Relaxed structures from a DFT study of the Ti-terminated rock-salt TiN(111) / Al-terminated θ-CuAl2(110) junction

They can include metastable forms and reference structures, such as a clean host or a free molecule. Learned potentials proposed many of the starting structures, and made any amorphous part.

The stack (Al70Cu42N76Ti95), relaxed in r2SCAN under constraints:
283
Lattice="12.9287 0 0 -6.5787 11.2119 0 0 0 35" pbc="T T F"
Ti 0.004 0.017 6.5
Ti 7.823 0.607 6.5
Ti 2.714 1.197 6.5
Ti 10.533 1.788 6.5
Ti 5.423 2.378 6.5
Ti 0.314 2.968 6.5
Ti 8.133 3.558 6.5
Ti 3.024 4.148 6.5
Ti -2.086 4.738 6.5
Ti 5.733 5.328 6.5
Ti 0.624 5.918 6.5
Ti 8.443 6.508 6.5
Ti 3.334 7.098 6.5
Ti -1.776 7.689 6.5
Ti 6.044 8.279 6.5
Ti 0.934 8.869 6.5
Ti -4.175 9.459 6.5
Ti 3.644 10.049 6.5
Ti -1.465 10.639 6.5
N 9.526 0.409 7.728
N 4.416 0.999 7.728
N -0.693 1.589 7.728
N 7.126 2.179 7.728
N 2.017 2.769 7.728
N 9.836 3.359 7.728
N 4.726 3.949 7.728
N -0.383 4.539 7.728
N 7.436 5.13 7.728
N 2.327 5.72 7.728
N -2.783 6.31 7.728
N 5.037 6.9 7.728
N -0.073 7.49 7.728
N 7.746 8.08 7.728
N 2.637 8.67 7.728
N -2.473 9.26 7.728
N 5.347 9.85 7.728
N 0.237 10.44 7.728
N -4.872 11.03 7.728
Ti 11.228 0.21 8.957
Ti 6.119 0.8 8.957
Ti 1.01 1.39 8.957
Ti 8.829 1.98 8.957
Ti 3.719 2.571 8.957
Ti -1.39 3.161 8.957
Ti 6.429 3.751 8.957
Ti 1.32 4.341 8.957
Ti 9.139 4.931 8.957
Ti 4.03 5.521 8.957
Ti -1.08 6.111 8.957
Ti 6.739 6.701 8.957
Ti 1.63 7.291 8.957
Ti -3.48 7.881 8.957
Ti 4.34 8.471 8.957
Ti -0.77 9.062 8.957
Ti 7.049 9.652 8.957
Ti 1.94 10.242 8.957
Ti -3.169 10.832 8.957
N 0.003 0.012 10.185
N 7.822 0.602 10.185
N 2.712 1.192 10.185
N 10.532 1.782 10.185
N 5.422 2.372 10.185
N 0.313 2.962 10.185
N 8.132 3.552 10.185
N 3.022 4.142 10.185
N -2.087 4.732 10.185
N 5.732 5.322 10.185
N 0.623 5.912 10.185
N 8.442 6.503 10.185
N 3.333 7.093 10.185
N -1.777 7.683 10.185
N 6.042 8.273 10.185
N 0.933 8.863 10.185
N -4.177 9.453 10.185
N 3.643 10.043 10.185
N -1.467 10.633 10.185
Ti 9.519 0.405 11.431
Ti 4.407 0.993 11.422
Ti -0.691 1.579 11.412
Ti 7.124 2.177 11.42
Ti 2.014 2.767 11.436
Ti 9.838 3.348 11.427
Ti 4.722 3.937 11.421
Ti -0.382 4.531 11.427
Ti 7.436 5.131 11.424
Ti 2.333 5.718 11.423
Ti -2.775 6.302 11.418
Ti 5.034 6.902 11.435
Ti -0.075 7.481 11.441
Ti 7.746 8.069 11.428
Ti 2.638 8.665 11.419
Ti -2.478 9.26 11.422
Ti 5.346 9.85 11.43
Ti 0.236 10.43 11.424
Ti -4.874 11.018 11.431
N 11.226 0.199 12.648
N 6.113 0.798 12.64
N 8.823 1.971 12.645
N -1.385 3.144 12.646
N 6.429 3.752 12.639
N 9.144 4.922 12.639
N -3.471 7.878 12.647
N 1.002 1.38 12.651
N 3.703 2.569 12.652
N 1.318 4.338 12.661
N 4.021 5.515 12.652
N -1.07 6.102 12.652
N 6.743 6.705 12.651
N 1.627 7.286 12.659
N 4.347 8.465 12.656
N -0.767 9.06 12.652
N 7.051 9.641 12.658
N 1.935 10.238 12.652
N -3.18 10.828 12.652
Ti 7.828 0.618 13.913
Ti 2.709 1.188 13.919
Ti 10.511 1.761 13.89
Ti 5.392 2.387 13.866
Ti 0.311 2.95 13.91
Ti 8.139 3.522 13.886
Ti 3.01 4.141 13.915
Ti -2.064 4.745 13.878
Ti 5.74 5.343 13.883
Ti 0.623 5.891 13.928
Ti 8.439 6.491 13.875
Ti 3.321 7.101 13.887
Ti -1.748 7.671 13.895
Ti 6.068 8.265 13.928
Ti 0.938 8.875 13.908
Ti -4.178 9.457 13.916
Ti 3.628 10.01 13.89
Ti -1.485 10.62 13.885
Ti -6.574 11.209 13.906
N 4.356 1.008 15.111
N -0.703 1.552 15.115
N 7.13 2.181 15.122
N 2.004 2.75 15.137
N 9.821 3.315 15.09
N 4.723 3.952 15.116
N 7.443 5.138 15.105
N -2.735 6.258 15.094
N 5.066 6.899 15.144
N -2.467 9.247 15.132
N 5.352 9.827 15.113
N 0.21 10.451 15.121
N 9.49 0.404 15.156
N -0.371 4.521 15.176
N 2.318 5.706 15.156
N -0.076 7.478 15.164
N 7.755 8.074 15.171
N 2.643 8.692 15.151
N -4.863 11.009 15.163
Ti 6.044 0.852 16.136
Ti -3.42 7.799 16.14
Ti 11.188 0.195 16.202
Ti -1.41 3.101 16.172
Ti 6.445 3.777 16.184
Ti 9.159 4.888 16.174
Ti 4.06 5.53 16.22
Ti 1.655 7.315 16.22
Ti 0.978 1.359 16.272
Ti 3.728 2.58 16.313
Ti 4.346 8.466 16.253
Ti -0.772 9.066 16.305
Ti 1.88 10.251 16.28
Ti -3.165 10.809 16.308
Ti 1.331 4.315 16.357
Ti -1.085 6.061 16.392
Ti 6.794 6.679 16.403
Ti 7.049 9.652 16.363
Ti 8.778 1.985 16.515
Al 6.878 0.308 18.439
Al 10.26 3.749 18.36
Al 5.629 5.164 18.362
Al 4.761 10.016 18.426
Cu 4.378 1.093 18.545
Cu 10.822 1.387 18.526
Al 2.106 2.126 18.467
Cu 6.18 2.666 18.53
Cu -0.237 2.995 18.531
Cu 7.919 4.379 18.494
Cu -3.27 6.16 18.501
Al 0.833 6.647 18.513
Al -3.725 8.627 18.496
Cu 0.661 9.113 18.545
Cu 3.263 6.067 18.603
Cu 5.204 7.561 18.588
Cu -1.414 7.689 18.578
Cu -4.287 10.937 18.67
Cu 2.56 10.901 18.722
Cu 6.94 9.171 18.945
Cu 1.621 4.424 19.01
Al 0.113 0.579 19.322
Al 2.866 8.39 19.312
Al -1.701 10.043 19.393
Al 3.963 3.551 19.51
Al 7.436 6.752 19.542
Al 8.538 2.081 19.597
Al -0.984 5.277 19.626
Al 6.581 4.098 20.746
Al 9.283 4.755 20.738
Al 2.974 0.941 20.806
Al 5.762 1.398 20.78
Al 11.239 2.621 20.765
Al 4.715 6.261 20.796
Al -2.738 7.418 20.803
Al 0.024 7.934 20.789
Al 1.09 10.512 20.789
Al 3.84 11.144 20.824
Al 1.084 3.012 20.906
Al 1.913 5.889 20.93
Al 5.521 8.949 20.899
Al -4.546 9.511 20.906
Al 0.156 0.436 22.083
Al 2.867 8.424 22.081
Al -1.785 10.037 22.119
Al 8.463 2.02 22.231
Al 3.824 3.63 22.175
Al -0.81 5.233 22.247
Al 7.469 6.841 22.202
Cu 4.331 1.224 22.895
Cu 10.78 1.23 22.909
Cu -0.346 2.828 22.918
Cu 6.147 2.831 22.888
Cu 1.509 4.425 22.931
Cu 7.967 4.432 22.894
Cu -3.14 6.028 22.893
Cu 3.354 6.025 22.921
Cu -1.307 7.646 22.907
Cu 5.163 7.623 22.933
Cu 0.539 9.236 22.892
Cu 6.985 9.257 22.935
Cu 2.377 10.82 22.911
Cu -4.097 10.858 22.921
Al 6.626 0.427 23.65
Al 1.993 2.029 23.65
Al 10.287 3.63 23.65
Al 5.654 5.232 23.65
Al 1.02 6.834 23.65
Al -3.614 8.435 23.65
Al 4.681 10.037 23.65
Al 9.351 1.007 25.004
Al -0.732 1.448 25.004
Al 4.717 2.609 25.004
Al 7.563 3.05 25.004
Al 0.083 4.211 25.004
Al 2.93 4.652 25.004
Al 8.378 5.812 25.004
Al -1.704 6.253 25.004
Al 3.744 7.414 25.004
Al 6.591 7.855 25.004
Al -0.889 9.016 25.004
Al 1.957 9.457 25.004
Al -5.523 10.618 25.004
Al -2.677 11.058 25.004
Al 6.626 0.427 26.358
Al 1.993 2.029 26.358
Al 10.287 3.63 26.358
Al 5.654 5.232 26.358
Al 1.02 6.834 26.358
Al -3.614 8.435 26.358
Al 4.681 10.037 26.358
Cu 4.309 1.228 27.112
Cu 10.774 1.228 27.112
Cu -0.324 2.829 27.112
Cu 6.14 2.829 27.112
Cu 1.506 4.431 27.112
Cu 7.971 4.431 27.112
Cu -3.127 6.033 27.112
Cu 3.337 6.033 27.112
Cu -1.297 7.635 27.112
Cu 5.168 7.635 27.112
Cu 0.534 9.236 27.112
Cu 6.998 9.236 27.112
Cu -4.1 10.838 27.112
Cu 2.364 10.838 27.112
Al 0.162 0.427 27.866
Al 8.457 2.029 27.866
Al 3.823 3.63 27.866
Al -0.811 5.232 27.866
Al 7.484 6.834 27.866
Al 2.851 8.435 27.866
Al -1.783 10.037 27.866

The stack (Al72Cu43N76Ti95), relaxed in r2SCAN under constraints:
286
Lattice="12.9287 0 0 -6.5787 11.2119 0 0 0 35" pbc="T T F"
Ti 0.004 0.017 6.5
Ti 7.823 0.607 6.5
Ti 2.714 1.197 6.5
Ti 10.533 1.788 6.5
Ti 5.423 2.378 6.5
Ti 0.314 2.968 6.5
Ti 8.133 3.558 6.5
Ti 3.024 4.148 6.5
Ti -2.086 4.738 6.5
Ti 5.733 5.328 6.5
Ti 0.624 5.918 6.5
Ti 8.443 6.508 6.5
Ti 3.334 7.098 6.5
Ti -1.776 7.689 6.5
Ti 6.044 8.279 6.5
Ti 0.934 8.869 6.5
Ti -4.175 9.459 6.5
Ti 3.644 10.049 6.5
Ti -1.465 10.639 6.5
N 9.526 0.409 7.728
N 4.416 0.999 7.728
N -0.693 1.589 7.728
N 7.126 2.179 7.728
N 2.017 2.769 7.728
N 9.836 3.359 7.728
N 4.726 3.949 7.728
N -0.383 4.539 7.728
N 7.436 5.13 7.728
N 2.327 5.72 7.728
N -2.783 6.31 7.728
N 5.037 6.9 7.728
N -0.073 7.49 7.728
N 7.746 8.08 7.728
N 2.637 8.67 7.728
N -2.473 9.26 7.728
N 5.347 9.85 7.728
N 0.237 10.44 7.728
N -4.872 11.03 7.728
Ti 11.228 0.21 8.957
Ti 6.119 0.8 8.957
Ti 1.01 1.39 8.957
Ti 8.829 1.98 8.957
Ti 3.719 2.571 8.957
Ti -1.39 3.161 8.957
Ti 6.429 3.751 8.957
Ti 1.32 4.341 8.957
Ti 9.139 4.931 8.957
Ti 4.03 5.521 8.957
Ti -1.08 6.111 8.957
Ti 6.739 6.701 8.957
Ti 1.63 7.291 8.957
Ti -3.48 7.881 8.957
Ti 4.34 8.471 8.957
Ti -0.77 9.062 8.957
Ti 7.049 9.652 8.957
Ti 1.94 10.242 8.957
Ti -3.169 10.832 8.957
N 0.003 0.012 10.185
N 7.822 0.602 10.185
N 2.712 1.192 10.185
N 10.532 1.782 10.185
N 5.422 2.372 10.185
N 0.313 2.962 10.185
N 8.132 3.552 10.185
N 3.022 4.142 10.185
N -2.087 4.732 10.185
N 5.732 5.322 10.185
N 0.623 5.912 10.185
N 8.442 6.503 10.185
N 3.333 7.093 10.185
N -1.777 7.683 10.185
N 6.042 8.273 10.185
N 0.933 8.863 10.185
N -4.177 9.453 10.185
N 3.643 10.043 10.185
N -1.467 10.633 10.185
Ti 9.531 0.405 11.419
Ti 4.412 0.992 11.416
Ti -0.688 1.585 11.428
Ti 7.118 2.182 11.425
Ti 2.013 2.755 11.424
Ti 9.838 3.352 11.409
Ti 4.721 3.959 11.434
Ti -0.381 4.535 11.418
Ti 7.428 5.134 11.436
Ti 2.331 5.709 11.429
Ti -2.796 6.309 11.434
Ti 5.03 6.892 11.438
Ti -0.074 7.484 11.406
Ti 7.74 8.07 11.43
Ti 2.647 8.67 11.43
Ti -2.474 9.242 11.431
Ti 5.35 9.833 11.44
Ti 0.236 10.435 11.418
Ti -4.876 11.019 11.426
N 6.109 0.804 12.636
N 1.013 1.367 12.647
N 8.824 1.985 12.634
N -1.385 3.155 12.632
N 1.331 4.33 12.643
N -1.083 6.109 12.636
N 1.637 7.288 12.635
N -0.778 9.045 12.637
N 1.954 10.24 12.646
N -3.178 10.816 12.644
N 11.236 0.193 12.651
N 3.714 2.564 12.651
N 6.413 3.76 12.661
N 9.13 4.933 12.652
N 4.029 5.518 12.671
N 6.734 6.694 12.677
N -3.492 7.862 12.662
N 4.343 8.475 12.669
N 7.05 9.636 12.664
Ti 0.007 0.009 13.929
Ti 7.817 0.59 13.862
Ti 2.699 1.176 13.903
Ti 10.534 1.763 13.853
Ti 5.421 2.382 13.904
Ti 0.344 2.939 13.868
Ti 8.111 3.575 13.888
Ti 3.032 4.144 13.92
Ti -2.096 4.726 13.873
Ti 5.708 5.303 13.944
Ti 0.621 5.909 13.879
Ti 3.366 7.099 13.911
Ti -1.791 7.659 13.914
Ti 6.025 8.266 13.913
Ti 0.923 8.871 13.851
Ti -4.173 9.413 13.908
Ti 3.654 10.046 13.945
Ti -1.463 10.637 13.865
Ti 8.452 6.512 13.962
N 9.841 3.364 15.048
N 9.531 0.403 15.128
N 4.408 0.957 15.081
N -0.657 1.54 15.131
N 7.079 2.22 15.117
N 2.018 2.728 15.143
N -0.364 4.554 15.055
N 2.325 5.71 15.127
N -0.087 7.455 15.1
N 2.666 8.695 15.129
N -2.474 9.206 15.117
N 0.234 10.448 15.074
N 4.705 3.944 15.201
N 7.418 5.119 15.156
N -2.798 6.286 15.21
N 4.989 6.903 15.183
N 7.762 8.048 15.161
N 5.346 9.859 15.183
N -4.868 11.011 15.15
Ti 8.797 2.009 16.106
Ti -1.339 3.144 16.08
Ti 1.631 7.324 16.146
Ti 6.105 0.825 16.213
Ti 3.717 2.479 16.224
Ti 1.29 4.292 16.236
Ti 6.688 6.713 16.23
Ti -0.749 9.031 16.161
Ti 7.078 9.621 16.236
Ti -3.156 10.743 16.221
Ti 9.123 4.866 16.323
Ti -1.065 6.083 16.282
Ti 1.915 10.254 16.272
Ti 11.226 0.254 16.385
Ti 1.025 1.342 16.392
Ti 6.393 3.779 16.421
Ti 3.974 5.542 16.398
Ti 4.365 8.496 16.431
Ti -3.513 7.849 16.522
Al 10.225 2.622 18.085
Cu 1.025 5.919 18.064
Cu -0.003 10.552 18.104
Al 4.288 0.48 18.542
Al 8.311 0.918 18.536
Al -0.746 4.383 18.499
Al 7.66 5.873 18.479
Al 2.905 7.468 18.507
Al 6.389 10.784 18.495
Cu 6.988 8.293 18.639
Al -1.886 9.081 18.571
Cu -0.402 1.959 18.739
Cu 8.034 3.452 18.72
Cu 5.219 6.613 18.689
Cu -4.165 10.007 18.667
Al 3.905 3.037 18.758
Cu 0.561 8.302 18.759
Cu 6.12 1.989 18.915
Cu 1.52 3.481 18.877
Cu 2.491 9.837 18.931
Cu -1.308 6.758 18.978
Cu 9.891 5.073 19.052
Cu 10.711 0.359 19.189
Cu 3.207 5.217 19.178
Al 1.886 1.161 19.723
Al 4.736 9.029 19.731
Al 5.834 4.417 19.833
Al -3.654 7.557 19.812
Al 1.003 6.095 20.323
Al -0.111 10.829 20.346
Al 10.477 2.758 20.475
Al 6.559 6.994 20.981
Al -5.497 9.617 20.961
Al -2.831 10.231 21.024
Al 4.701 1.756 21.136
Al 7.531 2.227 21.101
Al 0.196 3.238 21.108
Al 8.405 4.91 21.11
Al -0.955 8.132 21.125
Al 1.931 8.634 21.101
Al 9.316 0.083 21.196
Al 12.243 0.497 21.157
Al 2.905 3.77 21.192
Al -1.695 5.398 21.17
Al 3.813 6.549 21.15
Al 1.976 1.111 22.432
Al 4.683 9.093 22.446
Al 5.663 4.326 22.505
Al -3.629 7.541 22.483
Al 1.012 5.891 22.845
Al 10.267 2.706 22.943
Al 0.067 10.723 22.861
Cu 4.274 0.317 23.216
Cu 5.193 6.721 23.244
Cu 6.997 8.327 23.199
Cu -4.118 9.932 23.214
Cu 10.8 0.262 23.264
Cu -0.304 1.894 23.264
Cu 6.12 1.935 23.267
Cu 1.52 3.483 23.273
Cu 7.94 3.534 23.26
Cu 3.37 5.115 23.271
Cu 9.775 5.154 23.265
Cu -1.332 6.74 23.268
Cu 0.524 8.312 23.254
Cu 2.396 9.889 23.265
Al 8.454 1.109 24.026
Al 3.82 2.711 24.026
Al -0.814 4.313 24.026
Al 7.481 5.914 24.026
Al 2.847 7.516 24.026
Al -1.786 9.118 24.026
Al 6.509 10.719 24.026
Al 2.883 0.088 25.38
Al 5.729 0.529 25.38
Al 11.178 1.69 25.38
Al 1.096 2.13 25.38
Al 6.544 3.291 25.38
Al 9.391 3.732 25.38
Al 1.91 4.893 25.38
Al 4.757 5.334 25.38
Al -2.723 6.495 25.38
Al 0.123 6.935 25.38
Al 5.572 8.096 25.38
Al -4.511 8.537 25.38
Al 0.938 9.698 25.38
Al 3.784 10.139 25.38
Al 8.454 1.109 26.734
Al 3.82 2.711 26.734
Al -0.814 4.313 26.734
Al 7.481 5.914 26.734
Al 2.847 7.516 26.734
Al -1.786 9.118 26.734
Al 6.509 10.719 26.734
Cu 4.306 0.308 27.487
Cu 10.771 0.308 27.487
Cu -0.328 1.91 27.487
Cu 6.137 1.91 27.487
Cu 1.503 3.512 27.487
Cu 7.967 3.512 27.487
Cu 3.334 5.113 27.487
Cu 9.798 5.113 27.487
Cu -1.3 6.715 27.487
Cu 5.164 6.715 27.487
Cu 0.531 8.317 27.487
Cu 6.995 8.317 27.487
Cu -4.103 9.918 27.487
Cu 2.361 9.918 27.487
Al 1.989 1.109 28.241
Al 10.284 2.711 28.241
Al 5.651 4.313 28.241
Al 1.017 5.914 28.241
Al -3.617 7.516 28.241
Al 4.678 9.118 28.241
Al 0.044 10.719 28.241

The stack (Al68Cu41N76Ti95, net moment 20.7 μB), relaxed in r2SCAN under constraints:
280
Lattice="12.9287 0 0 -6.5787 11.2119 0 0 0 35" pbc="T T F"
Ti 0.004 0.017 6.5
Ti 7.823 0.607 6.5
Ti 2.714 1.197 6.5
Ti 10.533 1.788 6.5
Ti 5.423 2.378 6.5
Ti 0.314 2.968 6.5
Ti 8.133 3.558 6.5
Ti 3.024 4.148 6.5
Ti -2.086 4.738 6.5
Ti 5.733 5.328 6.5
Ti 0.624 5.918 6.5
Ti 8.443 6.508 6.5
Ti 3.334 7.098 6.5
Ti -1.776 7.689 6.5
Ti 6.044 8.279 6.5
Ti 0.934 8.869 6.5
Ti -4.175 9.459 6.5
Ti 3.644 10.049 6.5
Ti -1.465 10.639 6.5
N 9.526 0.409 7.728
N 4.416 0.999 7.728
N -0.693 1.589 7.728
N 7.126 2.179 7.728
N 2.017 2.769 7.728
N 9.836 3.359 7.728
N 4.726 3.949 7.728
N -0.383 4.539 7.728
N 7.436 5.13 7.728
N 2.327 5.72 7.728
N -2.783 6.31 7.728
N 5.037 6.9 7.728
N -0.073 7.49 7.728
N 7.746 8.08 7.728
N 2.637 8.67 7.728
N -2.473 9.26 7.728
N 5.347 9.85 7.728
N 0.237 10.44 7.728
N -4.872 11.03 7.728
Ti 11.228 0.21 8.957
Ti 6.119 0.8 8.957
Ti 1.01 1.39 8.957
Ti 8.829 1.98 8.957
Ti 3.719 2.571 8.957
Ti -1.39 3.161 8.957
Ti 6.429 3.751 8.957
Ti 1.32 4.341 8.957
Ti 9.139 4.931 8.957
Ti 4.03 5.521 8.957
Ti -1.08 6.111 8.957
Ti 6.739 6.701 8.957
Ti 1.63 7.291 8.957
Ti -3.48 7.881 8.957
Ti 4.34 8.471 8.957
Ti -0.77 9.062 8.957
Ti 7.049 9.652 8.957
Ti 1.94 10.242 8.957
Ti -3.169 10.832 8.957
N 0.003 0.012 10.185
N 7.822 0.602 10.185
N 2.712 1.192 10.185
N 10.532 1.782 10.185
N 5.422 2.372 10.185
N 0.313 2.962 10.185
N 8.132 3.552 10.185
N 3.022 4.142 10.185
N -2.087 4.732 10.185
N 5.732 5.322 10.185
N 0.623 5.912 10.185
N 8.442 6.503 10.185
N 3.333 7.093 10.185
N -1.777 7.683 10.185
N 6.042 8.273 10.185
N 0.933 8.863 10.185
N -4.177 9.453 10.185
N 3.643 10.043 10.185
N -1.467 10.633 10.185
Ti 9.529 0.401 11.422
Ti 4.414 0.996 11.412
Ti -0.692 1.581 11.422
Ti 7.127 2.176 11.417
Ti 2.014 2.763 11.425
Ti 9.833 3.355 11.428
Ti 4.73 3.941 11.423
Ti -0.387 4.532 11.41
Ti 7.433 5.13 11.424
Ti 2.326 5.716 11.418
Ti -2.792 6.301 11.422
Ti 5.037 6.897 11.433
Ti -0.08 7.483 11.416
Ti 7.742 8.078 11.434
Ti 2.645 8.662 11.416
Ti -2.48 9.256 11.425
Ti 5.346 9.839 11.431
Ti 0.234 10.434 11.412
Ti -4.879 11.017 11.419
N 6.116 0.796 12.637
N 3.719 2.573 12.65
N 1.327 4.33 12.649
N -1.091 6.11 12.641
N 1.634 7.281 12.64
N -0.782 9.057 12.643
N 1.946 10.234 12.641
N 11.224 0.202 12.659
N 1.002 1.38 12.65
N 8.835 1.978 12.652
N -1.394 3.149 12.654
N 6.435 3.755 12.655
N 9.134 4.932 12.657
N 4.033 5.512 12.66
N 6.736 6.698 12.671
N -3.491 7.882 12.663
N 4.346 8.457 12.666
N 7.049 9.637 12.672
N -3.179 10.822 12.652
Ti 7.835 0.614 13.87
Ti 2.715 1.196 13.874
Ti 10.526 1.769 13.923
Ti 5.415 2.378 13.877
Ti 0.303 2.963 13.893
Ti 8.147 3.543 13.908
Ti 3.033 4.142 13.924
Ti -2.082 4.722 13.877
Ti 5.734 5.323 13.932
Ti 0.62 5.887 13.86
Ti 8.439 6.511 13.922
Ti 3.342 7.082 13.915
Ti -1.801 7.704 13.913
Ti 6.035 8.265 13.944
Ti 0.916 8.851 13.864
Ti -4.183 9.442 13.942
Ti 3.655 10.019 13.906
Ti -1.468 10.622 13.884
Ti 6.346 11.208 13.889
N 9.538 0.388 15.133
N 4.409 1.002 15.086
N -0.712 1.582 15.138
N 7.157 2.175 15.099
N 2.019 2.773 15.133
N -0.375 4.514 15.104
N 7.441 5.124 15.143
N 2.337 5.699 15.121
N -2.806 6.327 15.133
N -0.109 7.494 15.066
N 2.621 8.636 15.119
N 0.227 10.426 15.058
N -4.868 11.02 15.124
N 9.824 3.331 15.155
N 4.739 3.935 15.154
N 5.034 6.882 15.176
N 7.754 8.077 15.184
N -2.479 9.252 15.173
N 5.333 9.811 15.16
Ti 6.128 0.803 16.138
Ti -1.096 6.077 16.139
Ti 1.007 1.373 16.212
Ti 6.463 3.72 16.243
Ti 1.549 7.274 16.184
Ti 1.91 10.21 16.168
Ti -3.16 10.863 16.247
Ti 11.254 0.172 16.31
Ti 3.741 2.552 16.302
Ti -1.396 3.184 16.269
Ti 1.303 4.353 16.278
Ti 9.137 4.932 16.252
Ti 4.051 5.481 16.346
Ti 6.749 6.684 16.329
Ti 4.281 8.428 16.345
Ti -0.752 9.083 16.349
Ti 7.043 9.669 16.303
Ti 8.822 1.894 16.407
Ti -3.49 7.884 16.437
Al 0.527 10.967 18.338
Cu 4.775 0.612 18.408
Al 2.541 1.426 18.387
Cu 6.689 2.238 18.387
Cu 0.268 2.495 18.427
Cu -2.278 5.359 18.377
Al 2.535 6.344 18.449
Al -0.583 7.26 18.359
Cu 1.367 8.698 18.433
Cu 3.072 10.743 18.443
Al 10.785 1.916 18.455
Cu 8.687 3.668 18.469
Cu 2.387 3.898 18.52
Cu 6.35 4.917 18.485
Cu 5.148 7.02 18.5
Cu 7.338 8.293 18.49
Cu 5.243 9.53 18.459
Cu -4.057 10.116 18.492
Al 0.314 0.097 18.728
Al 8.434 6.213 18.788
Al 0.009 4.757 19.02
Al 4.605 3.247 19.052
Al -1.793 9.436 19.067
Al 3.472 8.466 19.598
Al 8.622 1.505 19.72
Al 10.014 4.099 20.542
Al -4.062 8.703 20.535
Al 4.411 10.843 20.542
Al 3.39 0.257 20.598
Al 6.068 0.981 20.556
Al 7.139 3.705 20.553
Al 5.258 5.736 20.623
Al -2.067 6.791 20.551
Al 0.874 7.304 20.611
Al 6.059 8.446 20.628
Al -0.958 2.191 20.72
Al 1.73 2.523 20.656
Al 2.532 5.123 20.747
Al 1.533 10.125 20.661
Al 8.109 6.269 21.791
Al -1.241 9.448 21.847
Al -5.835 11.077 21.821
Al 4.423 3.092 21.864
Al -0.176 4.688 21.854
Al 3.465 7.829 22.142
Al 9.079 1.469 22.256
Cu 4.885 0.645 22.677
Cu 11.408 0.668 22.716
Cu 6.707 2.288 22.667
Cu 8.575 3.906 22.673
Cu 3.959 5.446 22.736
Cu -2.509 5.467 22.673
Cu 5.818 7.036 22.702
Cu -0.69 7.065 22.658
Cu 1.098 8.7 22.685
Cu 7.571 8.679 22.664
Cu -3.53 10.25 22.697
Cu 2.994 10.261 22.698
Cu 0.32 2.252 22.753
Cu 2.113 3.846 22.76
Al 2.599 1.463 23.441
Al 10.894 3.065 23.441
Al 6.26 4.666 23.441
Al 1.626 6.268 23.441
Al -3.007 7.87 23.441
Al 5.288 9.472 23.441
Al 0.654 11.073 23.441
Al 9.957 0.442 24.795
Al -0.125 0.883 24.795
Al 5.323 2.044 24.795
Al 8.17 2.484 24.795
Al 0.689 3.645 24.795
Al 3.536 4.086 24.795
Al 8.984 5.247 24.795
Al -1.098 5.688 24.795
Al 4.351 6.849 24.795
Al 7.197 7.289 24.795
Al -0.283 8.45 24.795
Al 2.563 8.891 24.795
Al -4.917 10.052 24.795
Al -2.07 10.493 24.795
Al 2.599 1.463 26.149
Al 10.894 3.065 26.149
Al 6.26 4.666 26.149
Al 1.626 6.268 26.149
Al -3.007 7.87 26.149
Al 5.288 9.472 26.149
Al 0.654 11.073 26.149
Cu 4.916 0.662 26.903
Cu 11.38 0.662 26.903
Cu 0.282 2.264 26.903
Cu 6.746 2.264 26.903
Cu 2.113 3.866 26.903
Cu 8.577 3.866 26.903
Cu -2.521 5.467 26.903
Cu 3.943 5.467 26.903
Cu -0.691 7.069 26.903
Cu 5.774 7.069 26.903
Cu 1.14 8.671 26.903
Cu 7.604 8.671 26.903
Cu -3.494 10.272 26.903
Cu 2.971 10.272 26.903
Al 9.063 1.463 27.656
Al 4.429 3.065 27.656
Al -0.204 4.666 27.656
Al 8.091 6.268 27.656
Al 3.457 7.87 27.656
Al -1.177 9.472 27.656
Al -5.811 11.073 27.656
